Relaxed structures from a DFT study of the (113)[1-10] symmetric tilt grain boundary in C11b MoSi2

They can include metastable forms and reference structures, such as a clean host or a free molecule. Learned potentials proposed many of the starting structures, and made any amorphous part.

One form of the boundary (30 Mo and 60 Si atoms), relaxed in r2SCAN:
90
Lattice="4.528 0 0 2.264 10.3564 0 0 0 26.2148" pbc="T T T"
Mo 3.479 4.359 0.447
Si 5.747 7.826 0.434
Si 1.222 0.902 0.459
Si 1.216 3.362 1.24
Si 3.477 6.795 1.298
Mo 5.749 10.277 1.276
Si 3.492 9.288 2.138
Si 3.486 2.398 2.183
Mo 5.735 5.814 2.157
Mo 1.224 1.393 2.968
Si 5.746 8.302 3.017
Si 3.464 4.9 3.1
Si 1.181 3.784 3.706
Si 3.534 0.415 3.758
Mo 3.478 7.381 3.821
Si 5.715 6.33 4.721
Si 3.518 9.83 4.777
Mo 3.4 2.879 4.853
Mo 5.857 8.672 5.597
Si 1.077 3.976 5.962
Si 3.233 0.69 6.051
Si 3.69 7.447 6.244
Si 3.331 4.954 6.665
Mo 1.038 1.615 6.79
Mo 5.564 5.967 7.544
Si 3.287 9.499 7.525
Si 3.299 2.561 7.577
Mo 3.301 0.099 8.422
Si 1.052 3.531 8.451
Si 3.272 6.931 8.532
Si 5.573 8.016 9.185
Si 1.039 1.073 9.258
Mo 3.318 4.532 9.25
Si 3.308 2.043 10.149
Si 5.574 5.514 10.114
Mo 3.306 8.952 10.112
Mo 1.046 3.054 10.99
Si 3.313 6.501 11.028
Si 5.568 9.923 10.965
Si 1.042 0.585 11.832
Si 3.311 4.015 11.826
Mo 5.576 7.476 11.82
Mo 3.309 1.562 12.689
Si 5.578 5.02 12.703
Si 3.308 8.464 12.669
Si 1.045 2.53 13.541
Mo 3.313 5.997 13.554
Si 5.57 9.454 13.566
Si 5.576 6.994 14.348
Mo 1.043 0.08 14.384
Si 3.315 3.561 14.405
Si 3.3 1.068 15.246
Mo 1.057 4.542 15.264
Si 3.306 7.958 15.291
Si 1.046 2.055 16.125
Mo 5.568 8.963 16.076
Si 3.328 5.457 16.207
Si 5.611 6.572 16.813
Mo 3.314 2.975 16.928
Si 3.258 9.941 16.865
Si 1.077 4.026 17.828
Si 3.274 0.526 17.884
Mo 3.392 7.477 17.96
Mo 0.935 1.684 18.704
Si 5.715 6.381 19.07
Si 3.559 9.667 19.159
Si 3.102 2.91 19.352
Si 3.461 5.402 19.773
Mo 5.754 8.741 19.898
Si 3.505 0.857 20.633
Mo 1.228 4.39 20.652
Si 3.493 7.796 20.685
Mo 3.491 10.258 21.529
Si 3.52 3.425 21.639
Si 5.74 6.825 21.558
Si 1.219 2.341 22.292
Mo 3.474 5.825 22.358
Si 5.753 9.283 22.365
Mo 3.486 1.405 23.22
Si 1.218 4.843 23.221
Si 3.484 8.314 23.256
Si 1.224 0.434 24.072
Si 3.479 3.856 24.135
Mo 5.746 7.302 24.097
Mo 1.216 2.88 24.927
Si 3.481 6.341 24.933
Si 5.75 9.771 24.939
Si 3.484 1.892 25.777
Si 1.214 5.336 25.81
Mo 3.483 8.795 25.796

One form of the boundary (28 Mo and 56 Si atoms), relaxed in r2SCAN:
84
Lattice="4.528 0 0 2.264 10.3564 0 0 0 24.8353" pbc="T T T"
Mo 2.264 5.919 0.423
Si 4.528 9.379 0.427
Si 4.528 2.452 0.485
Mo 2.264 1.475 1.335
Si 4.528 4.955 1.302
Si 2.264 8.39 1.322
Si 4.528 0.492 2.15
Si 2.264 3.917 2.135
Mo 4.528 7.417 2.139
Si 2.264 6.422 2.987
Mo 4.528 2.923 3.085
Si 4.528 9.871 3.062
Si 4.528 5.408 3.811
Mo 2.264 8.849 3.846
Si 2.264 2.007 4.023
Si 4.528 0.887 4.646
Mo 2.264 4.469 4.563
Si 4.528 7.924 4.632
Si 4.528 3.704 5.805
Si 2.264 6.954 5.805
Mo 4.528 10.29 5.805
Si 4.528 0.887 6.964
Mo 2.264 4.469 7.047
Si 4.528 7.924 6.977
Si 2.264 2.007 7.587
Si 4.528 5.408 7.799
Mo 2.264 8.849 7.763
Mo 4.528 2.923 8.524
Si 4.528 9.871 8.547
Si 2.264 6.422 8.622
Si 4.528 0.492 9.46
Si 2.264 3.917 9.475
Mo 4.528 7.417 9.47
Mo 2.264 1.475 10.274
Si 4.528 4.955 10.307
Si 2.264 8.39 10.287
Si 4.528 2.452 11.124
Mo 2.264 5.919 11.187
Si 4.528 9.379 11.182
Mo 0 0 12.014
Si 2.264 3.456 12.013
Si 4.528 6.901 12.014
Si 2.264 0.978 12.845
Mo 4.528 4.438 12.84
Si 2.264 7.904 12.903
Si 4.528 1.967 13.74
Si 2.264 5.402 13.72
Mo 4.528 8.881 13.753
Mo 2.264 2.939 14.557
Si 4.528 6.439 14.552
Si 2.264 9.865 14.567
Si 4.528 3.934 15.405
Si 2.264 0.485 15.48
Mo 2.264 7.434 15.503
Si 2.264 4.949 16.228
Mo 4.528 1.507 16.264
Si 4.528 8.349 16.44
Mo 4.528 5.887 16.98
Si 2.264 2.432 17.05
Si 2.264 9.47 17.063
Mo 2.264 0.067 18.222
Si 4.528 3.402 18.222
Si 2.264 6.652 18.222
Si 2.264 2.432 19.395
Si 2.264 9.47 19.381
Mo 4.528 5.887 19.464
Si 4.528 8.349 20.004
Mo 4.528 1.507 20.181
Si 2.264 4.949 20.216
Mo 2.264 7.434 20.942
Si 2.264 0.485 20.965
Si 4.528 3.934 21.04
Mo 2.264 2.939 21.888
Si 4.528 6.439 21.893
Si 2.264 9.865 21.877
Si 4.528 1.967 22.705
Si 2.264 5.402 22.725
Mo 4.528 8.881 22.692
Si 2.264 7.904 23.542
Si 2.264 0.978 23.6
Mo 4.528 4.438 23.605
Mo 0 0 24.431
Si 2.264 3.456 24.431
Si 4.528 6.901 24.431

One form of the boundary (54 Mo and 108 Si atoms), relaxed in r2SCAN:
162
Lattice="9.056 0 0 2.264 10.3564 0 0 0 23.9974" pbc="T T T"
Mo 4.53 1.579 0.679
Mo 9.059 1.577 0.678
Si 2.268 5.041 0.671
Si 6.793 5.043 0.655
Si 4.53 8.486 0.706
Si 9.058 8.471 0.677
Si 6.793 0.576 1.434
Si 2.267 0.597 1.532
Si 4.531 4.024 1.519
Si 9.058 4.019 1.514
Mo 2.261 7.51 1.513
Mo 6.799 7.511 1.508
Si 4.531 6.543 2.35
Si 9.058 6.527 2.326
Mo 6.794 3.05 2.418
Si 2.275 9.942 2.387
Si 6.785 9.943 2.387
Mo 2.267 3.049 2.457
Si 6.793 5.572 3.238
Mo 9.058 8.954 3.241
Si 4.53 2.111 3.341
Si 9.059 2.099 3.337
Si 2.269 5.564 3.251
Mo 4.53 8.952 3.259
Si 6.792 0.997 3.825
Si 2.267 1.024 4.022
Mo 4.536 4.628 3.961
Mo 9.053 4.613 3.957
Si 2.272 8.007 4.2
Si 6.79 8.013 4.209
Si 9.068 6.887 4.832
Mo 9.002 0.044 4.909
Mo 4.579 0.053 4.907
Si 4.529 6.953 4.93
Si 2.269 3.627 5.004
Si 6.803 3.639 4.973
Mo 2.27 5.978 5.846
Mo 6.789 5.981 5.839
Si 4.527 10.1 5.992
Si 6.787 0.818 6.068
Si 9.049 4.218 6.303
Si 4.568 4.306 6.307
Mo 9.043 8.734 6.566
Si 4.444 1.829 6.692
Si 9.135 1.782 6.717
Si 2.25 9.619 7.423
Si 6.793 9.634 7.424
Mo 2.246 2.947 7.539
Mo 6.806 2.881 7.509
Si 4.536 6.513 7.452
Si 9.045 6.345 7.553
Si 2.263 0.492 8.341
Si 6.787 0.36 8.43
Mo 2.262 7.31 8.47
Mo 6.79 7.317 8.475
Si 4.536 3.802 8.558
Si 9.041 3.794 8.579
Mo 4.525 1.367 9.21
Mo 9.053 1.361 9.217
Si 2.273 4.885 9.16
Si 6.778 4.886 9.182
Si 4.526 8.253 9.21
Si 9.055 8.279 9.232
Si 2.263 2.369 10.094
Si 6.789 2.361 10.102
Mo 4.529 5.805 10.112
Mo 9.051 5.827 10.096
Si 2.269 9.249 10.102
Si 6.782 9.252 10.104
Si 2.272 6.798 10.94
Si 6.781 6.801 10.945
Mo 4.526 10.264 10.908
Si 4.526 3.356 11.014
Si 9.054 3.353 11.021
Mo 9.053 10.271 10.954
Si 4.532 0.869 11.796
Si 9.048 0.868 11.799
Mo 2.254 4.344 11.794
Mo 6.797 4.34 11.8
Si 4.526 7.803 11.812
Si 9.053 7.815 11.844
Si 2.262 1.886 12.676
Si 6.79 1.871 12.704
Si 4.527 5.313 12.654
Si 9.052 5.315 12.669
Mo 2.261 8.779 12.676
Mo 6.79 8.777 12.677
Si 4.527 9.78 13.433
Mo 4.521 2.846 13.507
Mo 9.059 2.846 13.512
Si 2.262 6.338 13.512
Si 6.789 6.333 13.518
Si 9.053 9.759 13.53
Si 2.262 3.829 14.324
Si 6.789 3.813 14.348
Si 4.535 0.413 14.386
Si 9.045 0.415 14.386
Mo 4.526 7.307 14.417
Mo 9.053 7.308 14.455
Mo 2.262 1.403 15.24
Si 4.527 4.784 15.236
Si 9.051 4.792 15.25
Mo 6.79 1.404 15.258
Si 6.79 8.245 15.34
Si 2.261 8.257 15.336
Si 4.528 9.36 15.824
Mo 2.267 5.744 15.956
Mo 6.784 5.729 15.96
Si 9.053 9.332 16.021
Si 4.53 2.344 16.207
Si 9.048 2.349 16.199
Si 2.252 3.469 16.831
Si 6.791 3.403 16.928
Mo 2.318 10.312 16.907
Mo 6.741 10.303 16.906
Si 4.517 6.717 16.972
Si 9.051 6.73 17.002
Mo 4.531 4.375 17.838
Mo 9.05 4.378 17.845
Si 6.793 0.257 17.99
Si 4.533 9.538 18.067
Si 2.271 6.138 18.301
Si 6.752 6.051 18.306
Mo 2.277 1.622 18.564
Si 6.876 8.527 18.691
Si 2.185 8.575 18.716
Si 4.527 0.722 19.423
Si 9.07 0.737 19.422
Si 6.784 3.843 19.451
Mo 9.074 7.41 19.538
Mo 4.514 7.475 19.508
Si 2.275 4.012 19.551
Si 9.057 9.865 20.34
Si 4.533 9.996 20.428
Mo 4.53 3.04 20.474
Mo 9.058 3.046 20.469
Si 2.279 6.563 20.577
Si 6.784 6.555 20.557
Si 2.265 2.077 21.231
Si 6.794 2.103 21.208
Si 4.542 5.471 21.181
Si 9.047 5.471 21.159
Mo 2.267 8.995 21.216
Mo 6.795 8.989 21.209
Si 4.538 1.105 22.102
Si 9.051 1.107 22.101
Mo 2.269 4.529 22.094
Mo 6.791 4.551 22.111
Si 4.531 7.996 22.101
Si 9.057 7.987 22.093
Mo 6.794 0.092 22.907
Si 4.539 3.555 22.943
Si 9.048 3.559 22.939
Mo 2.267 0.085 22.953
Si 2.266 7.004 23.02
Si 6.794 7 23.013
Si 2.267 2.542 23.843
Si 6.794 2.553 23.811
Mo 4.523 6.017 23.798
Mo 9.066 6.013 23.792
Si 2.272 9.488 23.798
Si 6.788 9.487 23.795

One form of the boundary (28 Mo and 56 Si atoms), relaxed in r2SCAN:
84
Lattice="4.528 0 0 2.264 10.3564 0 0 0 24.6994" pbc="T T T"
Si 1.832 0.302 0.36
Si 4.097 3.716 0.398
Mo 1.831 7.187 0.37
Mo 1.833 2.746 1.228
Si 4.095 6.198 1.231
Si 6.364 9.658 1.228
Si 4.091 1.797 2.123
Si 1.838 5.186 2.129
Mo 4.093 8.663 2.056
Si 1.833 0.768 2.92
Si 1.829 7.666 2.876
Mo 4.102 4.248 2.959
Si 4.083 6.734 3.804
Mo 6.357 10.11 3.77
Si 1.818 3.22 3.924
Si 4.144 9.158 4.616
Mo 1.816 5.721 4.719
Si 4.095 2.184 4.784
Si 1.836 8.135 5.32
Mo 1.786 1.144 5.406
Si 4.066 4.732 5.413
Si 2.574 10.024 6.691
Mo 2.766 3.21 6.814
Si 4.872 6.75 6.782
Si 2.783 0.752 7.64
Si 5.047 4.076 7.601
Mo 2.644 7.583 7.627
Mo 0.439 1.686 8.469
Si 2.692 5.138 8.467
Si 4.902 8.574 8.461
Si 2.726 2.689 9.295
Mo 4.957 6.118 9.297
Si 2.684 9.575 9.292
Mo 2.701 0.205 10.137
Si 4.962 3.671 10.17
Si 2.688 7.097 10.165
Si 0.439 1.193 10.978
Mo 2.696 4.653 11.038
Si 4.96 8.107 11.024
Si 2.697 2.192 11.867
Si 4.959 5.624 11.874
Mo 2.697 9.089 11.867
Mo 4.961 3.17 12.72
Si 2.695 6.64 12.747
Si 4.96 10.054 12.71
Si 0.428 0.698 13.577
Si 2.697 4.158 13.581
Mo 4.959 7.611 13.578
Mo 2.699 1.693 14.405
Si 4.954 5.17 14.478
Si 2.701 8.56 14.472
Si 4.963 2.691 15.226
Mo 2.69 6.108 15.308
Si 4.959 9.589 15.27
Mo 0.435 0.246 16.119
Si 2.709 3.622 16.154
Si 4.974 7.137 16.274
Si 2.648 1.198 16.965
Mo 4.976 4.636 17.068
Si 2.697 8.172 17.134
Si 4.956 2.221 17.669
Si 2.726 5.624 17.762
Mo 5.006 9.213 17.756
Si 4.218 0.333 19.041
Si 1.92 3.606 19.132
Mo 4.026 7.146 19.164
Mo 4.148 2.774 19.976
Si 1.745 6.281 19.951
Si 4.009 9.604 19.99
Si 1.89 1.782 20.811
Si 4.1 5.218 20.817
Mo 6.353 8.67 20.819
Si 4.108 0.782 21.642
Mo 1.835 4.238 21.646
Si 4.066 7.668 21.645
Si 4.104 3.259 22.515
Si 1.83 6.685 22.52
Mo 4.091 10.152 22.487
Si 6.353 9.164 23.328
Si 1.832 2.249 23.373
Mo 4.096 5.704 23.388
Mo 4.095 1.268 24.216
Si 1.833 4.732 24.224
Si 4.095 8.165 24.216

The cleaved cell (28 Mo and 56 Si atoms), relaxed in r2SCAN:
84
Lattice="4.528 0 0 2.264 10.3564 0 0 0 37.8353" pbc="T T F"
Si 2.266 9.887 6.426
Si 4.531 3.748 7.301
Mo 4.53 10.263 7.37
Si 4.531 1.029 8.176
Mo 2.267 4.383 8.182
Si 4.533 7.869 8.159
Si 2.267 1.997 8.881
Si 4.531 5.528 8.85
Mo 2.268 8.888 9.003
Mo 4.532 2.942 9.833
Si 2.267 6.417 9.758
Si 4.532 9.852 9.841
Si 2.268 3.947 10.643
Si 4.532 0.503 10.682
Mo 4.532 7.43 10.712
Mo 2.268 1.493 11.54
Si 4.532 4.956 11.494
Si 2.268 8.391 11.525
Si 4.532 2.468 12.375
Mo 2.268 5.939 12.386
Si 4.532 9.39 12.421
Si 2.268 3.482 13.227
Si 4.532 6.916 13.23
Mo 0.004 0.016 13.258
Si 2.268 1.002 14.085
Mo 4.532 4.468 14.07
Si 2.269 7.92 14.129
Si 2.269 5.423 14.934
Si 4.533 1.99 14.973
Mo 4.533 8.899 14.993
Mo 2.269 2.966 15.791
Si 4.533 6.461 15.775
Si 2.269 9.887 15.799
Si 4.533 3.961 16.627
Si 2.269 0.509 16.711
Mo 2.269 7.458 16.737
Si 2.269 4.976 17.449
Mo 4.534 1.532 17.497
Si 4.534 8.377 17.672
Mo 4.533 5.91 18.209
Si 2.27 2.455 18.278
Si 2.27 9.499 18.294
Mo 2.27 0.091 19.449
Si 4.532 3.428 19.45
Si 2.271 6.669 19.45
Si 2.271 2.454 20.622
Si 2.27 9.5 20.614
Mo 4.536 5.914 20.691
Si 4.535 8.381 21.238
Mo 4.535 1.531 21.403
Si 2.272 4.977 21.448
Si 2.271 0.509 22.193
Mo 2.272 7.459 22.161
Si 4.536 3.96 22.271
Mo 2.272 2.965 23.103
Si 4.536 6.463 23.127
Si 2.271 9.892 23.115
Si 4.536 1.988 23.934
Mo 4.535 8.903 23.913
Si 2.273 5.42 23.954
Si 2.272 0.991 24.818
Mo 4.537 4.468 24.823
Si 2.271 7.925 24.776
Mo 0.007 0.014 25.654
Si 2.273 3.468 25.661
Si 4.536 6.927 25.67
Si 4.538 2.468 26.549
Mo 2.272 5.942 26.492
Si 4.536 9.41 26.539
Mo 2.272 1.496 27.353
Si 4.542 4.947 27.387
Si 2.269 8.414 27.383
Si 2.277 3.942 28.194
Mo 4.532 7.398 28.21
Si 4.531 0.548 28.334
Mo 4.544 3.012 29.045
Si 2.287 6.398 29.016
Si 4.53 9.927 29.205
Mo 2.264 8.806 29.843
Si 2.282 2.027 29.889
Si 4.523 5.41 30.055
Mo 2.265 4.446 30.636
Si 4.476 7.951 30.696
Si 1.973 6.748 31.41

The cleaved cell (28 Mo and 56 Si atoms), relaxed in r2SCAN:
84
Lattice="4.528 0 0 2.264 10.3564 0 0 0 37.8353" pbc="T T F"
Si 4.517 8.087 6.763
Mo 2.253 4.428 6.863
Si 4.517 5.39 7.491
Si 2.253 2.047 7.56
Mo 2.253 8.786 7.605
Si 2.253 6.417 8.335
Si 4.517 9.9 8.337
Mo 4.517 2.994 8.447
Si 4.517 0.51 9.139
Si 2.254 3.952 9.272
Mo 4.518 7.395 9.285
Mo 2.254 1.486 10.11
Si 4.518 4.947 10.08
Si 2.254 8.388 10.079
Si 4.518 2.466 10.92
Si 4.518 9.388 10.939
Mo 2.254 5.936 10.976
Mo 4.519 0.01 11.815
Si 2.254 3.464 11.807
Si 4.519 6.921 11.798
Si 2.255 0.987 12.646
Mo 4.519 4.462 12.65
Si 2.255 7.918 12.691
Si 4.519 1.982 13.532
Si 2.256 5.42 13.508
Mo 4.52 8.899 13.562
Si 4.52 6.458 14.342
Mo 2.256 2.961 14.363
Si 2.256 9.887 14.352
Si 4.52 3.957 15.197
Si 2.257 0.506 15.274
Mo 2.257 7.456 15.313
Si 2.258 4.973 16.017
Mo 4.521 1.53 16.066
Si 4.522 8.38 16.227
Si 2.258 2.453 16.845
Mo 4.522 5.911 16.777
Si 2.258 9.498 16.854
Mo 2.259 0.088 18.023
Si 4.528 3.425 18.018
Si 2.259 6.667 18.013
Si 2.261 2.45 19.189
Si 2.26 9.495 19.174
Mo 4.525 5.906 19.26
Si 4.525 8.372 19.795
Mo 4.526 1.527 19.975
Si 2.261 4.971 20.012
Mo 2.262 7.454 20.73
Si 2.262 0.504 20.757
Si 4.526 3.956 20.836
Mo 2.263 2.961 21.679
Si 4.526 6.46 21.692
Si 2.263 9.883 21.671
Si 4.528 1.986 22.495
Si 2.263 5.419 22.523
Mo 4.527 8.895 22.484
Si 2.264 7.921 23.338
Si 2.264 0.999 23.388
Mo 4.528 4.465 23.396
Mo 4.529 0.01 24.214
Si 2.264 3.478 24.231
Si 4.527 6.92 24.243
Si 4.53 2.465 25.1
Mo 2.265 5.942 25.073
Si 4.527 9.396 25.055
Mo 2.266 1.485 25.926
Si 4.523 4.944 25.938
Si 2.26 8.406 25.946
Si 4.532 0.516 26.785
Si 2.266 3.94 26.814
Mo 4.529 7.422 26.792
Mo 4.529 2.981 27.63
Si 2.242 6.402 27.595
Si 4.537 9.878 27.663
Si 4.549 5.451 28.503
Mo 2.272 8.865 28.484
Si 2.27 1.997 28.576
Si 4.535 1.007 29.283
Mo 2.253 4.433 29.312
Si 4.606 7.997 29.425
Si 2.677 6.753 29.989
Mo 4.531 10.354 30.126
Si 4.529 3.755 30.19
Si 2.272 9.865 31.072
